Relaxed structures: amorphous Si52Y37Al11 oxide

A learned potential made each cell by melting and quenching, and DFT then relaxed it at 0 K.

A cell of the glass, with its volume free (Al4O65Si19Y14), relaxed in r2SCAN+rVV10:
102
Lattice="11.1017 0 0 0 11.1017 0 0 0 11.1017" pbc="T T T"
O 3.199 6.124 0.049
O 9.644 9.613 0.179
O 6.94 6.696 0.33
Y 0.243 2.8 0.53
O 10.885 0.769 0.654
Si 5.406 2.783 0.658
Si 2.397 9.965 0.711
O 3.314 8.681 0.872
O 8.259 0.798 0.999
O 3.303 0.202 1.1
O 6.973 3.201 1.058
Y 8.625 5.041 1.074
Si 9.619 10.979 1.097
Al 3.365 7.074 1.496
Y 10.912 7.92 1.465
O 1.16 9.692 1.745
Si 8.028 2.169 1.845
O 9.349 3.085 1.943
Si 6.576 7.162 1.92
O 4.458 2.443 1.976
O 5.002 6.924 2.092
O 7.24 8.649 2.06
O 1.712 6.568 2.195
Si 3.889 0.971 2.427
O 1.139 3.795 2.374
O 10.407 5.726 2.514
O 7.52 6.075 2.74
O 9.668 10.529 2.662
Si 0.848 5.324 2.814
O 5.195 0.177 2.985
O 7.257 1.886 3.233
O 9.72 8.161 3.237
O 2.599 1.023 3.447
Al 8.318 9.306 3.378
Y 0.64 10.545 3.698
Si 6.441 0.647 3.919
O 7.597 10.691 4.292
Y 1.484 2.704 4.376
O 1.191 5.164 4.447
Y 9.004 6.49 4.385
O 3.375 6.706 4.473
O 11.038 1.246 4.615
O 4.949 8.919 4.692
O 7.621 8.243 4.84
O 1.705 8.852 4.953
O 3.347 3.99 5.172
Si 2.694 5.475 5.169
Al 3.405 8.292 5.213
O 5.729 1.191 5.274
O 9.642 4.343 5.259
O 10.515 9.695 5.501
Si 6.176 8.387 5.59
O 10.783 7.077 5.75
Si 0.426 8.506 5.999
Y 9.667 0.398 6.129
O 7.415 2.926 6.121
O 5.856 6.849 6.115
Si 8.507 4.048 6.356
O 7.953 5.569 6.531
Si 6.362 1.742 6.646
O 0.949 3.089 6.621
O 2.263 5.774 6.718
Y 0.105 5.158 6.787
O 3.528 8.357 6.965
O 6.097 9.152 7.054
O 7.44 0.651 7.215
Si 6.629 6.135 7.342
O 0.564 0.51 7.381
Y 3.832 3.752 7.38
O 0.924 8.578 7.538
O 5.277 2.195 7.686
O 9.345 3.754 7.748
Si 1.04 1.973 7.823
O 5.693 4.962 7.92
Si 4.688 9.047 7.925
O 2.566 2.089 8.31
O 9.425 10.813 8.272
O 4.294 10.476 8.451
O 7.088 6.925 8.675
Y 2.415 7.107 8.698
Si 8.001 0.316 8.75
O 0.219 5.874 8.819
O 9.691 8.102 8.927
O 3.277 5.015 9.017
O 11.077 2.392 9.066
O 4.555 7.904 9.129
Y 0.122 9.918 9.13
Si 9.525 2.952 9.174
O 8.378 1.83 9.315
O 7.196 10.397 9.64
Si 10.617 7.028 9.698
Y 3.669 0.842 9.769
Y 5.358 6.039 9.941
Y 7.926 8.456 10.181
O 0.791 7.899 10.284
O 1.973 10.416 10.305
O 9.593 3.875 10.473
Al 3.124 4.433 10.677
O 5.391 1.569 10.76
O 2.229 3.012 10.937
O 9.754 6.645 11.047
O 4.857 4.146 11.078

A cell of the glass, with its volume free (Al4O65Si19Y14), relaxed in r2SCAN+rVV10:
102
Lattice="11.1002 0 0 0 11.1002 0 0 0 11.1002" pbc="T T T"
Si 1.56 10.449 0.002
O 3.188 5.288 0.087
Al 1.417 5.443 0.065
O 4.718 1.015 0.249
Si 8.812 7.558 0.239
O 6.839 2.738 0.37
O 5.831 5.145 0.445
Si 9.94 10.409 0.413
O 2.88 9.794 0.618
O 1.046 3.873 0.725
Y 3.287 7.734 0.727
O 1.076 6.968 0.886
Si 4.377 4.903 1.148
O 0.331 10.375 1.102
O 8.767 10.651 1.498
O 4.316 3.382 1.62
O 9.043 7.186 1.759
Y 5.921 1.91 2.18
O 2.023 2.227 2.206
Si 0.774 3.295 2.194
O 4.006 5.987 2.286
O 10.525 2.571 2.676
Y 10.825 7.348 2.832
O 7.938 2.468 2.923
O 4.478 8.272 2.965
O 4.242 0.77 3.076
O 0.943 4.537 3.226
Al 8.9 10.272 3.207
Si 2.8 1.452 3.386
Si 4.637 6.776 3.609
Si 9.295 2.109 3.678
O 10.176 9.176 3.676
O 1.942 0.174 3.757
O 7.287 10.182 3.92
O 9.654 0.563 4.03
O 6.007 6.088 4
O 9.666 5.384 4.129
Y 3.774 9.928 4.192
O 1.819 8.612 4.285
O 5.778 2.834 4.364
Y 7.474 4.565 4.568
Si 0.051 4.939 4.565
O 3.073 2.48 4.661
O 0.75 6.416 4.785
O 3.493 6.647 4.815
Y 0.405 10.503 5.022
O 9.143 2.86 5.141
Si 2.045 7.309 5.21
Si 4.623 2.349 5.347
Si 7.135 9.844 5.483
O 0.378 3.939 5.766
O 5.645 9.184 5.759
O 4.586 0.773 5.887
O 8.338 8.837 5.964
O 2.634 10.227 6.13
O 7.289 0.069 6.443
O 0.329 1.452 6.527
Al 10.125 2.677 6.608
O 4.424 3.265 6.643
O 7.151 5.025 6.627
O 1.909 7.412 6.83
Y 2.144 3.182 6.942
O 10.884 9.633 6.896
Si 3.533 0.11 7.016
Si 9.443 8.955 7.173
Al 5.188 8.787 7.42
O 4.398 7.247 7.613
O 9.087 1.554 7.839
Y 5.278 4.889 7.826
O 2.958 5.156 7.798
O 9.688 7.492 7.803
Si 8.012 0.293 7.883
O 2.739 1.198 7.872
O 10.052 4.049 7.87
Si 2.871 6.766 8
O 4.374 10.255 8.048
O 8.841 10.037 8.243
Y 8.454 5.62 8.324
Y 0.456 0.541 8.592
O 6.454 8.857 8.624
O 1.068 2.889 8.9
O 7.003 0.599 9.124
O 6.45 6.333 9.157
O 7.274 3.949 9.311
Si 10.976 3.934 9.256
O 2.367 7.297 9.436
Y 0.13 7.692 9.471
O 0.574 5.379 9.606
O 4.781 3.557 9.736
O 0.998 9.728 9.726
Si 6.28 7.764 9.834
Y 5.269 10.577 10.077
Y 8.465 2.091 10.175
O 9.316 6.507 10.238
O 9.925 0.416 10.344
O 9.982 3.474 10.395
Si 6.182 3.871 10.514
O 4.906 8.292 10.526
O 1.756 0.852 10.554
Y 3.143 2.446 10.918
O 9.791 8.864 10.925
O 7.319 8.092 11.031

A cell of the glass, with its volume free (Al4O62Si19Y12), relaxed in r2SCAN+rVV10:
97
Lattice="10.9372 0 0 0 10.9372 0 0 0 10.9372" pbc="T T T"
O 10.814 2.526 0.104
Si 3.884 2.806 0.068
O 3.102 9.375 0.306
O 1.21 4.701 0.5
O 2.407 2.329 0.567
Y 8.481 7.157 0.662
O 6.421 6.13 0.764
Si 4.652 9.044 0.764
O 9.731 0.236 1.009
Si 1.048 3.171 0.978
Y 7.41 0.162 1.104
Al 1.095 6.346 1.374
O 4.793 2.689 1.47
O 5.155 10.397 1.525
O 10.239 6.517 1.618
O 4.638 7.811 1.827
Y 0.547 9.935 1.806
Si 5.472 6.446 2.024
O 8.072 9.095 1.967
O 1.329 7.981 2.146
O 4.427 5.238 2.261
O 7.29 1.557 2.632
O 0.802 3.058 2.577
Si 4.591 3.726 2.738
Y 3.849 0.35 3.108
O 1.525 5.496 3.083
O 1.803 0.068 3.235
O 6.413 6.471 3.329
O 3.208 3.267 3.422
Si 8.598 9.175 3.506
Si 1.694 3.972 3.618
O 10.219 9.423 3.589
O 5.822 3.484 3.785
Y 0.177 7.205 3.906
Si 6.618 2.024 3.956
O 8.66 7.569 3.983
O 7.655 10.078 4.421
O 9.835 1.036 4.532
O 5.387 1.109 4.535
Si 7.349 6.784 4.572
O 4.161 9.637 4.614
O 1.637 8.486 4.979
Y 0.536 10.704 5.109
O 9.647 3.619 5.195
O 1.453 3.8 5.18
O 7.505 2.223 5.316
O 7.874 5.514 5.417
Si 9.19 2.099 5.484
O 10.498 6.092 5.626
O 6.641 7.849 5.561
Si 3.056 8.897 5.573
Y 6.045 10.225 5.772
Si 9.392 5.02 5.935
O 4.736 5.315 5.986
O 0.898 1.586 6.438
Y 5.304 3.287 6.395
O 3.878 7.827 6.463
O 3.367 2.575 6.585
Si 1.801 2.953 6.558
O 2.598 10.15 6.574
O 9.314 1.764 7.087
Si 4.475 6.44 7.077
O 10.586 10.172 7.112
Al 7.172 7.723 7.21
O 5.883 1.18 7.55
O 9.201 4.738 7.561
O 8.791 7.358 7.68
O 6.823 9.351 7.725
Al 10.899 0.869 7.819
O 1.323 3.762 7.864
O 5.923 6.749 7.886
Si 2.538 10.276 8.204
O 6.363 3.736 8.333
O 3.678 5.94 8.383
Y 7.798 2.148 8.611
Si 9.258 6.025 8.572
O 4.106 10.481 8.629
O 1.516 0.43 8.719
O 2.156 8.771 8.8
Y 10.232 8.907 8.787
Si 5.161 0.709 8.937
O 10.72 6.515 9.08
O 9.877 0.753 9.302
Y 1.843 5.238 9.288
Al 6.825 9.372 9.469
Y 5.761 5.359 9.622
O 6.482 0.16 9.79
O 8.173 5.834 9.757
O 4.501 1.778 9.931
O 8.383 8.9 10.082
O 3.917 4.277 10.402
Si 1.974 8.501 10.424
O 5.601 8.621 10.463
O 0.5 9.133 10.662
Si 9.736 1.366 10.805
O 8.22 1.979 10.764
O 2.054 6.944 10.794

A cell of the glass, with its volume free (Al4O65Si19Y14), relaxed in r2SCAN+rVV10:
102
Lattice="11.0681 0 0 0 11.0681 0 0 0 11.0681" pbc="T T T"
O 3.457 2.033 0.138
O 9.869 3.863 0.149
O 6.69 4.459 0.311
Al 1.465 6.452 0.34
Si 9.394 7.457 0.28
Si 0.354 3.719 0.353
Si 6.842 6.047 0.622
O 3.69 9.943 0.706
O 6.301 9.745 0.756
O 8.448 6.261 0.901
O 1.183 4.902 1.061
Y 8.23 10.482 1.094
O 0.636 2.424 1.417
O 9.323 8.597 1.413
O 0.391 10.863 1.386
Y 8.308 3.309 1.518
O 2.448 7.377 1.462
O 9.302 1.334 1.566
O 6.562 1.435 1.606
O 5.984 6.576 1.9
Y 4.888 8.634 1.925
Si 10.817 1.191 2.01
Y 2.858 2.623 2.15
O 3.597 4.789 2.662
O 2.584 0.503 2.842
Si 2.042 7.644 3.017
Si 6.139 2.003 3.073
O 6.668 3.534 3.118
O 0.844 8.757 3.082
O 8.096 9.959 3.337
Al 1.232 10.536 3.252
O 4.575 2.126 3.397
O 9.274 3.536 3.528
O 0.028 0.869 3.571
O 1.529 6.274 3.747
O 3.432 8.099 3.738
Y 5.449 5.199 3.778
O 5.437 9.857 3.761
O 1.667 3.585 3.852
Si 2.504 4.961 3.887
Y 9.592 8.391 3.854
O 6.713 1.01 4.264
Si 6.876 10.436 4.265
Y 3.818 0.393 4.635
Si 9.017 3.995 5.022
O 1.734 10.327 4.982
O 3.551 5.108 5.145
O 8.476 7.246 5.247
Y 0.656 2.309 5.344
O 7.605 4.773 5.413
O 5.901 6.713 5.414
O 10.32 9.546 5.397
O 10.233 4.964 5.503
O 7.098 9.897 5.772
O 2.798 1.857 5.935
Y 4.237 8.213 5.875
Si 7.396 6.348 5.989
O 9.298 2.678 6.088
Si 0.509 10.189 6.113
O 4.082 10.24 6.409
O 0.421 0.644 6.683
O 1.143 4.047 6.806
Y 3.328 3.803 7.015
Si 10.935 5.03 6.995
O 5.417 3.157 7.109
Si 7.17 10.21 7.349
O 0.033 6.528 7.438
O 1.115 9.431 7.427
O 6.406 0.578 7.548
O 3.257 7.321 7.524
Y 2.618 0.237 7.671
O 7.342 6.3 7.657
Si 9.22 2.837 7.755
O 8.713 10.415 7.83
Si 6.236 2.102 8.002
O 7.652 3 8.118
O 9.935 4.243 8.059
O 6.591 8.943 8.161
O 9.747 1.605 8.646
O 3.084 2.263 8.566
Y 0.23 8.018 8.844
O 4.179 5.298 8.876
Al 7.359 7.585 8.933
Si 3.385 6.725 8.999
Si 9.127 0.182 9.175
Y 6.181 4.583 9.177
O 3.972 10.494 9.325
O 5.754 2.29 9.532
O 1.925 6.476 9.699
O 8.892 7.849 9.808
O 1.527 0.771 9.874
Si 2.377 2.149 9.993
O 4.015 7.882 10.025
O 10.248 10.358 9.972
O 7.847 0.352 10.145
O 1.278 3.335 10.139
O 6.507 6.676 10.206
O 1.703 9.214 10.227
Si 3.35 9.363 10.307
Al 0.732 10.597 10.741
Y 5.349 0.513 10.849
O 10.934 7.105 11.064

A cell of the glass, with its volume free (Al4O65Si19Y14), relaxed in r2SCAN+rVV10:
102
Lattice="10.9452 0 0 0 10.9452 0 0 0 10.9452" pbc="T T T"
O 0.878 0.643 0.114
O 1.704 6.386 0.232
Si 7.774 1.151 0.29
O 2.976 9.534 0.438
O 1.956 3.316 0.576
O 6.443 0.427 0.839
O 7.884 2.615 0.941
O 0.609 9.247 0.924
O 3.663 1.752 1.036
O 8.894 0.268 1.136
O 8.823 6.996 1.054
O 4.017 5.309 1.185
O 5.386 8.873 1.172
Y 8.02 4.754 1.355
O 10.438 4.822 1.373
Y 7.63 9.241 1.392
Y 0.197 7.241 1.546
Si 2.318 2.343 1.929
Y 4.469 0.056 2.036
Y 0 0.124 2.117
O 0.537 2.55 2.495
Si 10.614 3.888 2.73
Al 3.314 5.102 2.733
O 2.228 0.807 2.765
O 9.433 9.075 2.801
O 6.929 5.37 3.045
O 1.942 6.171 2.958
Y 7.369 1.531 3.061
O 2.99 3.408 3.068
O 9.07 3.527 3.135
O 6.618 10.183 3.164
O 5.32 1.677 3.261
O 5.803 7.76 3.807
O 0.202 7.61 3.929
O 0.025 4.9 4.043
O 4.518 5.416 3.98
O 4.111 9.878 4.037
Si 5.957 6.178 4.054
Si 9.588 8.204 4.169
Si 5.642 9.346 4.157
Si 1.052 6.221 4.329
O 8.749 6.883 4.35
O 0.101 0.047 4.451
Y 4.778 3.174 4.685
O 7.024 3.01 4.842
O 8.529 0.749 4.89
Y 2.322 0.187 5.041
Y 8.588 4.817 4.957
O 6.548 5.843 5.548
O 9.384 9.217 5.45
Si 9.807 10.82 5.47
O 6.246 9.645 5.626
O 1.744 6.334 5.716
O 3.767 1.651 5.894
Al 7.842 1.964 5.977
O 1.334 1.973 6.31
O 9.164 2.953 6.441
O 3.363 4.077 6.384
Si 2.759 2.635 6.778
O 1.445 10.183 6.883
O 9.824 0.179 7.082
O 9.664 5.215 7.07
Al 6.562 6.641 7.129
Si 5.585 9.384 7.062
O 5.271 7.824 7.204
O 6.768 1.687 7.259
O 4.261 10.307 7.283
Y 3.014 6.019 7.525
O 10.834 8.056 7.485
O 8.039 7.361 7.62
Si 9.433 3.758 7.813
Si 1.245 8.928 7.886
Al 10.587 6.398 7.971
Y 8.927 9.188 8.032
O 6.767 10.135 8.018
O 5.903 5.359 8.116
O 2.515 8.047 8.162
Y 0.745 1.082 8.282
O 1.075 5.52 8.314
O 2.656 2.444 8.399
Si 6.634 0.779 8.532
O 8.094 3.919 8.72
O 10.554 3.08 8.768
Si 4.066 10.697 8.854
O 5.11 1.03 9.127
Si 6.76 4.67 9.278
O 0.612 9.626 9.301
O 2.603 0.028 9.388
O 7.845 0.959 9.608
O 3.202 4.949 9.638
O 4.852 9.524 9.624
O 9.95 6.435 9.678
O 8.263 8.594 10.122
Y 3.924 2.91 10.216
O 5.947 3.722 10.249
Y 0.757 4.508 10.208
O 7.413 5.869 10.278
Si 8.598 7.028 10.366
O 4.136 7.234 10.4
Si 1.502 10.124 10.689
Si 3.259 5.984 10.886
Si 4.341 8.723 10.924

A cell of the glass, with its volume free (Al4O65Si19Y14), relaxed in r2SCAN+rVV10:
102
Lattice="11.1018 0 0 0 11.1018 0 0 0 11.1018" pbc="T T T"
O 4.217 1.584 0.036
Si 3.307 8.492 0.197
O 4.902 8.232 0.316
Y 5.587 10.593 0.277
O 10.206 4 0.418
O 6.809 1.452 0.453
Si 1.983 4.881 0.451
Y 2.174 0.845 0.561
Si 5.503 2.399 0.568
O 10.738 1.497 0.902
O 0.831 5.885 0.932
O 1.552 3.314 0.965
O 3.391 5.402 1.1
Si 11.072 3.059 1.393
O 2.369 8.155 1.515
O 10.203 8.038 1.646
O 7.332 10.05 1.64
O 1.056 10.434 1.667
Y 9.835 10.092 1.914
O 7.919 3.647 2.014
O 5.352 2.707 2.182
Si 2.014 9.416 2.489
O 3.097 1.345 2.689
Si 3.616 5.497 2.702
O 0.084 2.777 2.967
O 5.083 5.991 3.024
O 7.589 6.183 2.962
Si 3.996 2.582 3.073
Si 8.393 4.759 3.078
O 9.98 5.078 3.063
Y 0.223 6.778 3.055
O 3.256 3.99 3.177
Si 7.043 9.777 3.211
O 3.368 9.878 3.156
O 6.206 8.398 3.419
O 2.567 6.359 3.59
O 9.131 1.312 3.734
Si 6.292 6.816 3.697
O 0.893 8.953 3.685
O 8.597 9.578 3.78
O 6.213 11.012 3.887
Y 7.141 2.106 3.992
O 0.362 0.342 4.146
Si 10.621 1.752 4.089
O 4.733 2.376 4.549
O 8.123 4.093 4.561
Y 3.959 0.065 4.726
O 9.768 7.063 4.778
Si 0.689 10.064 4.94
Al 9.189 8.618 5.157
O 0.943 5.813 5.35
Si 2.523 6.092 5.296
O 6.22 6.608 5.309
O 10.995 2.647 5.43
Y 10.066 5 5.48
O 2.112 10.091 5.658
O 2.544 1.956 5.758
O 3.405 4.835 5.761
O 10.569 9.52 5.842
Al 3.811 3.185 5.887
O 3.128 7.421 5.923
O 6.94 1.656 6.15
O 7.756 8.595 6.136
Si 1.09 2.115 6.518
Si 6.851 7.32 6.628
O 4.482 10.04 6.578
Al 3.064 8.959 6.675
O 0.534 0.721 7.004
O 4.867 3.025 7.281
O 7.761 6.149 7.326
Si 6.363 2.306 7.508
Y 6.587 10.329 7.483
O 1.3 3.255 7.625
O 9.652 4.43 7.553
O 5.983 8.07 7.75
O 1.783 8.659 7.916
Y 11.032 10.168 8.112
O 7.224 3.565 8.182
Si 8.222 4.86 8.19
O 8.866 10.15 8.251
O 6.179 1.128 8.564
O 5.242 5.827 9.047
O 0.492 6.316 9.038
Y 0.102 4.094 9.111
Y 4.304 4.131 9.23
Si 1.312 7.724 9.189
O 9.639 2.179 9.678
O 6.61 9.816 9.719
O 8.526 5.211 9.755
O 0.651 0.513 9.871
Y 6.25 7.424 9.864
O 0.134 8.632 9.87
Al 8.384 9.689 9.851
O 2.239 4.517 10.006
O 2.663 7.6 10.1
O 8.38 8.015 10.327
Si 10.332 0.973 10.471
O 5.801 3.736 10.84
Y 8.097 3.298 10.933
Y 10.113 6.906 10.881
O 9.376 10.789 10.87
O 3.304 10.122 11.091
